Relaxed structures from a DFT study of an O vacancy in amorphous InGaZnO4 of low density (5.24 g/cm³)

They can include metastable forms and reference structures, such as a clean host or a free molecule. Learned potentials proposed many of the starting structures, and made any amorphous part.

A periodic cell (Ga24In24O95Zn24, charge +2), relaxed in HSE06:
167
Lattice="13.4899 0 0 0 13.4899 0 0 0 13.4899" pbc="T T T"
In 4.841 2.864 0.054
O 5.908 7.813 0.134
O 11.696 8.365 0.066
O 10.126 11.262 0.406
O 5.58 0.831 0.544
O 9.255 3.041 0.454
Zn 8.235 12.228 0.612
In 7.621 1.727 0.673
O 2.958 2.222 0.768
O 7.215 10.632 0.78
Ga 7.552 7.489 0.946
O 7.932 5.731 1.116
O 0.577 9.178 1.414
In 3.811 0.24 1.536
O 8.856 0.3 1.479
O 6.389 3.337 1.494
O 2.667 6.562 1.538
O 10.901 4.959 1.571
Zn 0.784 6.138 1.556
O 0.62 4.089 1.72
Ga 12.43 8.45 1.775
O 3.295 10.46 1.814
Zn 10.78 0.462 1.904
Zn 2.434 8.661 1.864
Ga 10.06 3.427 2.057
Ga 10.407 10.966 2.273
Ga 7.344 10.106 2.493
O 11.284 2.173 2.626
O 7.659 8.217 2.649
In 1.818 2.76 2.696
O 12.874 6.899 2.671
O 11.14 9.338 2.732
In 7.098 4.779 2.836
O 5.567 6.251 2.926
O 2.468 0.811 2.98
O 11.319 12.364 2.978
Ga 11.468 5.777 3.057
O 8.729 3.502 3.292
In 3.548 5.866 3.343
O 5.744 9.905 3.342
O 8.893 10.611 3.252
Ga 4.167 10.915 3.346
O 4.527 12.742 3.322
O 3.63 8.019 3.529
Ga 5.587 8.027 3.522
O 3.292 3.837 3.656
Zn 9.533 8.563 3.674
O 0.474 2.225 4.229
Ga 12.186 2.691 4.152
O 10.437 6.824 4.306
Ga 3.554 0.444 4.41
O 11.913 4.517 4.375
Zn 11.914 11.881 4.689
O 7.465 5.294 4.859
O 3.272 10.526 4.871
Zn 8.754 3.742 5.139
O 4.372 1.775 5.33
Zn 3.272 8.66 5.324
O 5.746 7.935 5.381
O 11.778 1.459 5.487
Ga 3.784 3.564 5.542
O 3.727 5.598 5.506
O 8.77 8.703 5.646
O 0.044 12.257 5.627
Zn 8.848 6.491 5.676
In 0.393 0.82 5.758
Zn 2.08 11.602 5.865
O 2.554 13.48 5.92
In 11.746 6.003 5.967
In 5.766 5.868 6.101
O 11.371 10.68 6.225
O 5.475 3.869 6.491
O 9.959 5.015 6.479
Ga 7.075 8.553 6.501
Ga 10.265 9.259 6.64
O 8.723 2.545 6.666
O 2.291 3.549 6.685
Zn 10.479 1.427 6.835
Zn 2.049 5.719 6.761
O 0.042 5.948 6.849
O 2.483 7.833 6.775
Zn 4.106 0.802 7.062
O 7.417 6.797 7.145
O 10.994 7.665 7.234
Zn 13.197 10.902 7.169
O 5.992 0.617 7.55
O 1.602 10.684 7.454
In 6.694 2.613 7.563
O 0.344 1.291 7.808
Ga 9.528 3.88 7.831
O 6.508 9.573 7.859
Ga 1.899 8.997 8.042
Ga 1.808 2.531 8.124
O 10.739 0.055 8.198
Zn 10.599 11.657 8.19
O 9.698 9.972 8.301
O 10.89 2.828 8.422
Zn 13.484 6.783 8.561
O 3.264 1.541 8.663
O 7.974 4.301 8.675
O 0.17 8.726 8.67
O 2.149 5.84 8.773
O 5.206 6.736 8.774
Zn 12.751 -0.001 8.885
O 12.514 11.534 8.949
Zn 12.643 2.839 9.143
Zn 10.452 7.923 9.068
Zn 5.121 8.876 9.091
Ga 6.754 13.479 9.089
In 7.171 6.229 9.221
O 8.043 1.321 9.383
O 5.758 3.002 9.462
O 0.91 3.336 9.494
Ga 3.549 6.712 9.485
O 3.165 8.642 9.467
In 7.924 9.727 9.46
O 7.687 11.959 9.496
O 8.676 7.581 9.728
In 10.096 1.197 9.938
Ga 4.489 1.818 10.004
O 13.062 5.97 10.242
In 12.813 9.883 10.25
O 5.362 0.192 10.328
O 12.23 1.234 10.418
In 7.582 3.149 10.534
O 6.351 8.883 10.549
In 1.371 5.051 10.618
O 11.177 8.583 10.716
O 9.594 2.89 11.033
O 7.518 5.379 11.216
Ga 8.449 12.182 11.157
O 10.131 12.896 11.183
O 3.001 6.439 11.264
Zn 2.219 8.36 11.356
O 8.633 10.365 11.464
Zn 8.899 6.826 11.566
O 0.355 8.606 11.556
O 3.845 2.136 11.691
O 10.531 5.921 11.918
In 12.329 7.04 11.92
O 12.132 10.848 12.089
Ga 12.603 1.393 12.235
O 0.923 0.967 12.324
O 1.484 3.839 12.301
O 1.619 10.946 12.301
O 5.218 10.984 12.254
In 5.42 13.043 12.298
O 6.777 2.796 12.434
Zn 1.57 12.744 12.447
O 7.524 13.07 12.439
Ga 2.237 2.222 12.52
In 10.252 9.447 12.548
In 6.677 9.504 12.49
In 10.384 4.036 12.555
Ga 11.154 12.291 12.628
O 12.255 3.112 12.766
O 8.544 8.177 13.005
In 6.898 4.805 13.123
O 3.108 8.593 13.071
Zn 0.224 9.831 13.123
O 4.846 4.924 13.182
O 0.023 5.963 13.237
O 3.408 12.843 13.225
In 4.006 6.759 13.293
In 3.476 10.629 13.259
O 11.812 0.261 13.451
Ga 0.078 4.173 13.474

A periodic cell (Ga24In24O95Zn24, charge +2), relaxed in r2SCAN:
167
Lattice="13.4899 0 0 0 13.4899 0 0 0 13.4899" pbc="T T T"
In 4.776 3.049 0.084
O 11.875 8.419 0.144
O 10.149 11.175 0.385
O 5.586 1.032 0.454
Zn 8.195 12.058 0.564
O 7.17 10.487 0.747
O 2.895 2.249 0.758
Ga 7.658 7.484 0.833
O 7.847 5.663 0.89
O 8.756 3.099 0.979
O 8.848 0.195 1.183
O 2.92 6.502 1.349
Zn 1.029 6.573 1.306
In 3.945 0.308 1.535
O 10.833 4.631 1.517
O 0.8 8.602 1.458
O 0.195 3.775 1.643
Zn 10.686 0.311 1.757
O 3.549 10.268 1.828
O 5.256 4.135 1.863
Ga 12.491 8.197 1.929
Zn 2.682 8.565 2.118
Ga 10.616 10.875 2.21
Ga 9.857 3.322 2.437
In 1.628 2.548 2.542
Ga 12.374 4.852 2.454
O 7.417 8.124 2.52
Ga 7.404 10.02 2.487
In 7.103 4.64 2.566
O 10.988 1.939 2.747
O 12.977 6.558 2.723
O 11.457 9.355 2.838
O 11.34 12.375 2.899
O 2.53 0.724 2.963
In 3.991 5.54 3.033
O 9.058 10.389 3.094
O 4.623 12.716 3.33
O 3.919 7.729 3.434
Ga 4.321 10.874 3.392
O 2.708 3.967 3.517
O 5.919 9.937 3.546
O 8.614 3.843 3.643
Ga 5.806 7.965 3.624
O 6.07 6.052 3.733
Zn 9.844 8.778 3.987
O 0.382 1.883 4.117
O 11.952 4.126 4.117
Ga 12.086 2.237 4.184
Ga 3.596 0.376 4.417
O 10.323 7.033 4.49
Zn 11.805 12.257 4.745
O 3.292 10.315 4.788
O 4.245 1.928 5.226
Ga 3.327 3.533 5.223
In 11.806 5.877 5.345
Zn 3.489 8.448 5.291
O 11.714 0.912 5.435
O 3.953 5.266 5.372
Zn 8.652 3.94 5.516
O 5.595 8.026 5.513
O 0.172 12.159 5.49
O 8.648 9.209 5.708
In 0.563 0.648 5.814
Zn 2.065 11.395 5.78
O 2.749 13.31 5.957
O 6.788 4.053 6.149
In 5.8 5.868 6.052
O 11.265 10.943 6.088
Zn 9.39 6.946 6.237
O 10.073 5.033 6.328
O 1.968 3.604 6.442
O 2.387 7.527 6.511
Ga 7.049 8.687 6.459
Zn 1.794 5.626 6.651
O 13.321 5.861 6.665
Zn 10.405 1.165 6.783
Ga 10.089 9.766 6.823
O 9.167 2.606 6.899
O 7.564 6.881 6.941
Zn 4.241 0.963 7.004
Zn 13.029 10.977 7.051
O 10.739 8.069 7.198
O 1.371 10.328 7.209
O 6.109 0.796 7.502
O 0.44 1.475 7.644
In 7.109 2.688 7.684
Ga 1.641 8.64 7.763
O 6.397 9.613 7.851
Ga 1.795 2.709 8.038
Ga 10.004 4.206 8.004
O 10.398 0.183 8.348
Zn 12.77 6.473 8.408
O 5.264 6.576 8.413
O 3.39 1.881 8.471
O 9.57 10.347 8.502
O 2.362 5.371 8.563
O 0.158 8.186 8.748
O 8.267 4.342 8.765
O 10.905 5.748 8.801
Zn 10.697 11.907 8.802
O 12.444 11.171 8.88
In 7.242 6.209 9.015
Zn 10.359 7.641 9.014
Zn 4.987 8.913 8.954
Ga 6.704 0.102 9.095
Ga 3.593 6.543 9.149
O 3.102 8.448 9.11
Zn 12.854 1.978 9.17
O 11.039 3.079 9.159
O 5.813 3.245 9.424
In 7.808 9.759 9.448
O 7.967 1.456 9.508
O 0.946 3.103 9.616
O 7.405 11.993 9.576
O 8.551 7.683 9.7
Ga 4.492 2.075 9.928
In 10.063 1.281 10.084
In 12.706 9.611 10.102
O 5.264 0.387 10.25
Zn 11.484 4.619 10.315
In 1.493 4.909 10.449
O 13.096 5.742 10.413
O 6.14 8.894 10.47
O 12.105 0.996 10.63
In 7.582 3.306 10.614
O 11.082 8.302 10.787
Zn 2.182 8.339 10.943
O 2.943 6.442 10.955
O 7.574 5.478 11.061
O 10.005 12.776 11.136
Ga 8.3 12.144 11.152
Zn 9.061 6.797 11.417
O 0.382 8.575 11.532
O 8.427 10.329 11.548
O 3.813 2.187 11.648
O 9.261 2.499 11.752
O 10.57 5.585 11.847
O 11.969 10.707 11.945
In 12.361 7.014 11.97
In 5.217 13.179 12.199
Ga 12.492 1.403 12.327
O 1.516 3.922 12.336
O 5.105 11.104 12.28
In 6.467 9.529 12.394
O 7.375 13.125 12.401
Ga 2.213 2.245 12.484
O 3.24 8.732 12.541
In 10.254 9.433 12.521
Ga 11.134 12.223 12.52
O 0.82 1.074 12.587
O 6.679 3.13 12.557
O 12.093 3.175 12.661
O 4.567 4.957 12.674
In 6.545 5.33 12.8
Zn 1.303 12.831 12.927
In 3.843 6.837 12.957
O 8.791 7.997 12.986
O 1.304 11.043 13.038
In 10.114 3.988 13.088
Zn 0.084 9.612 13.195
Ga 0.009 4.149 13.327
O 6.014 7.563 13.323
In 3.346 10.665 13.295
O 3.316 12.904 13.268
In 7.851 1.527 13.428
O 13.339 5.938 13.434
O 11.754 0.157 13.47

A periodic cell (Ga24In24O95Zn24, charge +2), relaxed in HSE06:
167
Lattice="13.4899 0 0 0 13.4899 0 0 0 13.4899" pbc="T T T"
In 4.777 3.054 0.074
O 11.874 8.42 0.146
O 5.576 1.041 0.448
O 10.16 11.175 0.401
Zn 8.212 12.086 0.562
O 2.893 2.272 0.752
O 7.818 5.669 0.844
Ga 7.645 7.488 0.802
O 7.19 10.516 0.757
O 8.74 3.116 0.965
O 8.87 0.229 1.16
Zn 1.024 6.563 1.298
O 2.919 6.49 1.352
In 3.953 0.328 1.536
O 10.837 4.602 1.51
O 0.795 8.587 1.468
O 0.2 3.772 1.642
Zn 10.712 0.294 1.752
O 5.259 4.089 1.873
Ga 12.49 8.184 1.925
O 3.529 10.271 1.851
Zn 2.675 8.562 2.132
Ga 10.616 10.859 2.22
Ga 9.86 3.292 2.416
Ga 12.371 4.838 2.448
In 1.634 2.561 2.548
In 7.126 4.595 2.488
O 7.407 8.141 2.479
Ga 7.413 10.03 2.486
O 10.994 1.926 2.748
O 12.965 6.543 2.704
O 11.457 9.339 2.835
O 11.341 12.354 2.907
O 2.552 0.755 2.954
In 4.009 5.518 3.002
O 9.064 10.375 3.105
O 4.608 12.718 3.326
O 3.938 7.706 3.417
Ga 4.32 10.875 3.403
O 2.697 3.979 3.519
O 5.92 9.943 3.526
O 8.615 3.827 3.608
O 6.129 6.051 3.639
Ga 5.81 7.975 3.578
Zn 9.858 8.754 3.988
O 0.393 1.864 4.118
O 11.969 4.107 4.111
Ga 12.1 2.218 4.178
Ga 3.597 0.385 4.413
O 10.344 7.013 4.508
O 3.309 10.29 4.798
Zn 11.815 12.228 4.751
O 4.225 1.929 5.237
Ga 3.344 3.554 5.215
O 4.064 5.246 5.284
In 11.796 5.831 5.342
Zn 3.509 8.408 5.288
O 11.718 0.909 5.433
Zn 8.686 3.862 5.482
O 5.635 7.985 5.465
O 0.176 12.147 5.499
O 8.653 9.164 5.714
In 0.561 0.626 5.808
In 5.939 5.808 5.837
Zn 2.09 11.378 5.798
O 2.75 13.3 5.941
O 6.821 3.988 6.109
O 11.26 10.931 6.11
O 10.067 5.003 6.318
Zn 9.403 6.93 6.251
O 2.029 3.67 6.47
O 2.378 7.532 6.523
Ga 7.047 8.654 6.457
Zn 1.752 5.655 6.715
O 13.284 5.858 6.671
Zn 10.404 1.141 6.78
Ga 10.076 9.753 6.826
O 9.166 2.579 6.902
O 7.54 6.829 6.923
Zn 4.238 0.956 7.01
Zn 13.044 10.955 7.063
O 10.72 8.066 7.224
O 1.388 10.326 7.226
O 6.108 0.793 7.516
O 0.449 1.505 7.604
In 7.113 2.672 7.679
Ga 1.65 8.642 7.792
O 6.406 9.582 7.838
Ga 1.806 2.721 8.026
Ga 9.984 4.197 7.998
O 10.404 0.184 8.36
Zn 12.717 6.512 8.392
O 3.381 1.869 8.479
O 9.545 10.355 8.489
O 2.365 5.401 8.613
O 8.244 4.331 8.746
O 5.269 6.713 8.665
O 0.128 8.21 8.731
O 10.859 5.757 8.792
Zn 10.703 11.898 8.754
O 12.441 11.157 8.888
In 7.237 6.193 9.005
Zn 10.31 7.65 9.036
Zn 5.014 8.846 8.978
Ga 6.7 0.114 9.113
Zn 12.862 1.992 9.154
O 11.024 3.088 9.152
Ga 3.569 6.562 9.25
O 3.068 8.458 9.153
O 5.817 3.221 9.414
In 7.79 9.796 9.443
O 7.973 1.458 9.514
O 0.935 3.134 9.58
O 7.423 12.018 9.586
O 8.5 7.693 9.701
Ga 4.486 2.07 9.929
In 10.07 1.288 10.084
In 12.687 9.605 10.107
O 5.26 0.388 10.272
Zn 11.455 4.644 10.299
O 13.066 5.759 10.41
In 1.448 4.921 10.455
O 6.14 9.054 10.496
O 12.104 1.028 10.623
In 7.576 3.299 10.603
O 11.071 8.301 10.797
O 7.589 5.46 11.044
O 2.882 6.447 11.027
Zn 2.174 8.371 10.986
Ga 8.31 12.162 11.163
O 9.996 12.827 11.187
Zn 9.051 6.807 11.417
O 0.357 8.582 11.53
O 3.805 2.218 11.641
O 8.449 10.357 11.565
O 9.252 2.512 11.746
O 10.561 5.583 11.854
O 11.945 10.707 11.94
In 12.351 7.016 11.976
In 5.214 13.181 12.215
Ga 12.503 1.396 12.322
O 1.476 3.909 12.314
In 6.477 9.582 12.416
O 5.096 11.129 12.361
O 7.368 13.139 12.403
Ga 2.211 2.255 12.485
O 6.672 3.135 12.544
In 10.254 9.44 12.526
Ga 11.131 12.223 12.531
O 0.831 1.073 12.556
O 3.23 8.743 12.585
O 12.081 3.153 12.691
O 4.573 4.98 12.711
In 6.538 5.34 12.751
Zn 1.315 12.836 12.931
In 3.837 6.851 12.975
O 8.809 8.002 12.989
In 10.115 3.985 13.078
O 1.306 11.046 13.051
Zn 0.085 9.612 13.198
Ga 13.483 4.143 13.329
O 6.02 7.588 13.284
In 3.334 10.674 13.33
O 3.314 12.917 13.29
In 7.858 1.539 13.404
O 13.332 5.93 13.422
O 11.797 0.138 13.469

A periodic cell (Ga24In24O95Zn24, charge +2), relaxed in r2SCAN:
167
Lattice="13.4899 0 0 0 13.4899 0 0 0 13.4899" pbc="T T T"
O 11.726 0.268 0
O 11.634 8.344 0.142
O 5.562 0.824 0.409
O 10.101 11.269 0.359
In 7.56 1.607 0.464
O 9.159 3.002 0.631
Zn 8.164 12.12 0.654
O 7.045 10.586 0.774
O 2.982 2.102 0.862
Ga 7.432 7.427 0.912
O 7.778 5.657 1.109
O 6.266 3.235 1.351
O 0.612 9.15 1.355
O 8.745 0.233 1.467
In 3.865 0.262 1.562
O 2.668 6.555 1.556
O 0.61 4.072 1.715
Zn 0.748 6.093 1.679
Zn 2.452 8.61 1.748
Zn 10.647 0.434 1.819
O 10.802 4.859 1.751
Ga 12.462 8.473 1.811
O 3.428 10.319 1.803
Ga 10.452 10.973 2.216
Ga 9.784 3.426 2.324
In 1.791 2.594 2.511
Ga 7.219 10.02 2.486
O 7.258 8.11 2.611
In 6.835 4.612 2.737
O 12.822 6.895 2.7
O 10.902 2.065 2.836
O 11.34 9.489 2.834
O 11.284 12.421 2.927
O 8.897 10.405 3.042
O 2.625 0.775 3.157
Ga 11.405 5.838 3.24
O 4.701 12.711 3.313
In 3.463 5.822 3.42
Ga 4.196 10.912 3.362
O 8.52 3.845 3.55
O 5.557 5.984 3.504
O 3.691 7.897 3.627
O 5.751 9.921 3.579
O 2.917 3.885 3.711
Ga 5.623 7.971 3.679
Zn 9.691 8.713 3.792
O 0.343 1.857 3.853
Ga 12.208 2.626 3.952
O 10.153 6.886 4.109
O 12.079 4.441 4.297
Ga 3.814 0.419 4.478
Zn 12.066 11.931 4.562
O 3.119 10.527 4.783
Zn 3.05 8.724 5.26
O 4.486 1.94 5.373
Zn 8.633 3.86 5.428
Ga 3.333 3.386 5.465
O 5.807 7.861 5.525
O 0.152 12.458 5.559
O 8.845 9.095 5.655
In 0.639 1.01 5.78
O 12.063 2.121 5.81
O 3.668 5.207 5.868
Zn 2.049 11.641 5.908
O 6.681 4.159 5.984
O 2.945 13.352 6.01
Zn 9.786 6.843 6.056
O 11.488 10.838 6.063
O 10.107 4.912 6.301
In 5.684 5.907 6.341
In 12.17 4.174 6.435
O 1.845 2.837 6.481
Ga 7.271 8.536 6.466
O 8.805 2.325 6.559
O 2.28 7.731 6.618
Zn 1.94 5.787 6.844
Ga 10.275 9.677 6.753
Zn 10.501 1.587 6.927
Zn 4.38 0.732 7.078
O 0.033 5.493 7.121
O 7.771 6.818 7.064
Zn 13.079 11.176 7.144
O 10.875 7.99 7.214
O 1.413 10.541 7.357
In 6.973 2.698 7.469
O 6.249 0.701 7.55
O 6.561 9.547 7.809
O 0.625 0.861 7.888
Ga 1.675 8.845 7.945
Ga 9.841 4.528 8.087
O 10.893 0.234 8.266
Ga 1.837 2.187 8.266
O 11.055 3.146 8.326
O 9.732 10.276 8.444
O 5.302 6.597 8.47
Zn 12.772 6.636 8.484
O 3.53 1.569 8.581
O 8.131 4.426 8.671
O 2.478 5.488 8.693
O 0.089 8.403 8.758
O 10.84 5.864 8.905
Zn 5.079 9.003 8.937
Zn 10.498 11.957 8.923
Zn 12.831 0.071 9.018
O 12.519 11.547 9.029
Ga 6.997 0.14 9.118
Zn 10.404 7.819 9.082
In 7.285 6.358 9.154
O 3.168 8.55 9.24
O 5.946 3.125 9.322
Ga 3.682 6.659 9.337
In 7.911 9.792 9.446
O 7.772 12.033 9.514
O 8.297 1.437 9.585
In 10.395 1.588 9.864
Ga 4.724 1.918 9.922
O 1.441 2.96 9.879
O 8.648 7.734 9.87
In 12.78 9.833 10.198
O 5.563 0.298 10.304
Zn 11.315 4.73 10.412
O 13.044 5.745 10.392
O 6.244 8.84 10.437
In 7.789 3.316 10.499
In 1.481 5.036 10.468
O 12.262 1.085 10.602
O 11.181 8.522 10.773
O 10.224 12.713 11.015
O 9.982 3.339 11.064
O 3.076 6.499 11.115
O 7.548 5.451 11.199
Zn 2.256 8.364 11.212
Ga 8.48 12.204 11.206
O 3.839 2.081 11.534
Ga 2.032 2.325 11.537
O 0.413 8.643 11.543
O 8.531 10.357 11.517
Zn 8.952 6.819 11.618
O 10.628 5.893 12.009
In 12.437 7.128 12.029
O 12.161 10.799 12.118
O 5.193 10.955 12.1
In 5.416 13.013 12.223
O 0.964 1.064 12.341
Ga 12.613 1.415 12.343
O 6.819 2.794 12.277
O 1.745 3.973 12.293
O 1.624 11.045 12.319
In 6.625 9.447 12.408
Zn 1.645 12.855 12.517
O 7.559 13.1 12.479
In 10.225 9.442 12.555
Ga 11.194 12.28 12.565
O 12.364 3.175 12.84
In 6.799 4.764 13.038
O 3.052 8.587 12.992
In 10.517 4.187 13.146
O 4.748 4.878 13.101
O 8.519 8.135 13.058
Zn 0.269 9.909 13.109
In 3.918 6.724 13.188
In 3.495 10.62 13.236
O 0.07 5.989 13.321
O 3.465 12.783 13.27
In 4.638 2.812 13.411
Ga 0.315 4.187 13.416
O 5.84 7.703 13.474

A periodic cell (Ga24In24O95Zn24, charge +2), relaxed in r2SCAN:
167
Lattice="13.4899 0 0 0 13.4899 0 0 0 13.4899" pbc="T T T"
O 4.607 4.908 0.026
In 4.841 2.833 0.073
O 11.745 8.443 0.059
O 10.051 11.257 0.309
O 5.548 0.76 0.374
In 7.54 1.65 0.61
Zn 8.115 12.098 0.564
O 2.933 2.149 0.733
O 9.174 2.929 0.722
O 7.009 10.536 0.711
Ga 7.5 7.383 0.877
O 7.678 5.571 0.985
O 0.617 9.199 1.392
In 3.887 0.2 1.531
O 8.686 0.161 1.467
O 0.529 4.044 1.624
O 2.573 6.606 1.618
O 10.769 4.912 1.665
Zn 0.686 6.068 1.672
Zn 10.578 0.461 1.819
O 6.146 2.891 1.772
Ga 12.462 8.501 1.791
O 3.419 10.361 1.818
Zn 2.404 8.666 1.908
Ga 10.422 10.991 2.163
Ga 9.818 3.496 2.336
Ga 7.22 10.007 2.429
In 1.695 2.614 2.481
O 7.231 8.089 2.538
In 6.833 4.567 2.661
O 12.786 6.923 2.678
O 11.313 9.504 2.793
O 10.838 2.064 2.897
O 11.247 12.426 2.907
O 8.88 10.399 2.993
O 2.694 0.886 3.055
Ga 11.337 5.877 3.137
O 4.668 12.731 3.329
In 3.47 5.832 3.41
Ga 4.223 10.918 3.378
O 5.578 5.96 3.522
O 5.772 9.913 3.542
O 2.814 3.918 3.649
O 8.576 4.017 3.575
O 3.702 7.927 3.59
Ga 5.633 7.953 3.631
O 0.287 1.795 3.819
Zn 9.703 8.738 3.796
Ga 12.171 2.608 3.975
O 10.135 6.897 4.107
O 12.088 4.47 4.155
Ga 3.796 0.484 4.455
Zn 12.024 11.897 4.536
O 3.201 10.534 4.833
Zn 3.263 8.723 5.325
O 4.404 2.002 5.364
Ga 3.233 3.424 5.404
Zn 8.612 3.799 5.447
O 5.735 7.882 5.493
O 0.125 12.435 5.517
O 8.796 9.145 5.599
In 0.646 0.986 5.761
O 3.651 5.24 5.764
O 12.085 2.293 5.867
Zn 2.049 11.656 5.869
O 2.821 13.445 5.943
Zn 9.709 6.764 6.034
O 6.689 4.105 6.086
O 11.48 10.804 6.052
In 12.222 4.424 6.229
In 5.693 5.872 6.241
O 1.743 2.879 6.392
O 10.137 4.846 6.389
Ga 7.242 8.543 6.4
O 8.84 2.299 6.598
O 2.399 7.768 6.66
Ga 10.241 9.644 6.717
Zn 2.03 5.832 6.859
O 7.762 6.795 6.92
Zn 10.578 1.682 7.005
Zn 4.155 0.945 7.122
O 0.118 5.599 7.062
Zn 13.093 11.176 7.117
O 10.795 7.949 7.162
O 1.454 10.595 7.354
O 6.025 0.762 7.567
In 7.033 2.652 7.588
O 6.547 9.52 7.767
O 0.572 0.857 7.858
Ga 1.726 8.903 7.934
Ga 1.58 2.358 8.231
Ga 9.934 4.491 8.224
O 10.842 0.261 8.291
O 5.325 6.641 8.389
O 9.674 10.318 8.368
Zn 12.922 6.689 8.517
O 3.305 1.832 8.635
O 11.034 3.051 8.637
O 8.19 4.378 8.714
O 2.626 5.413 8.674
O 0.1 8.491 8.678
Zn 10.511 11.949 8.742
O 11.109 5.75 8.883
Zn 5.089 8.977 8.91
Zn 12.777 0.123 9.028
In 7.303 6.306 9.013
Zn 10.476 7.647 9.038
O 12.503 11.56 8.983
Ga 6.763 0.1 9.103
Ga 3.745 6.654 9.329
O 3.173 8.532 9.272
O 5.854 3.176 9.401
In 7.915 9.753 9.39
O 8.08 1.407 9.472
O 0.715 3.326 9.484
O 7.529 11.987 9.508
Zn 12.401 4.125 9.58
O 8.671 7.689 9.724
In 10.193 1.421 10.01
Ga 4.551 2.02 9.967
In 12.751 9.843 10.162
O 5.336 0.344 10.298
O 13.256 5.789 10.357
O 6.258 8.82 10.405
In 1.652 4.936 10.475
O 12.185 1.051 10.634
In 7.638 3.268 10.589
O 11.164 8.49 10.703
O 7.47 5.523 11.046
O 10.098 12.776 10.983
O 3.161 6.436 11.128
Ga 8.38 12.168 11.125
Zn 2.224 8.331 11.17
O 9.582 2.971 11.29
O 8.525 10.33 11.448
Zn 8.965 6.831 11.494
O 0.374 8.597 11.472
O 3.834 2.293 11.641
In 12.357 7.028 11.918
O 12.071 10.833 12.024
O 10.529 5.93 12.066
O 5.121 10.908 12.116
In 5.353 12.968 12.179
O 1.55 3.883 12.27
O 1.525 10.977 12.336
Ga 12.535 1.43 12.356
In 6.603 9.413 12.362
O 7.478 13.062 12.412
O 0.868 1.005 12.514
Ga 2.227 2.223 12.489
O 6.72 3.074 12.506
In 10.233 9.439 12.496
Ga 11.105 12.308 12.515
Zn 1.458 12.761 12.538
O 12.211 3.189 12.775
In 6.495 5.235 12.789
In 10.288 4.117 12.939
O 3.027 8.597 12.937
O 8.512 8.137 13.009
Zn 0.163 9.778 13.071
In 3.406 10.619 13.239
O 3.358 12.808 13.229
O 0.061 6.052 13.293
In 3.756 6.739 13.269
O 5.89 7.481 13.316
Ga 0.094 4.25 13.351
O 11.627 0.271 13.483
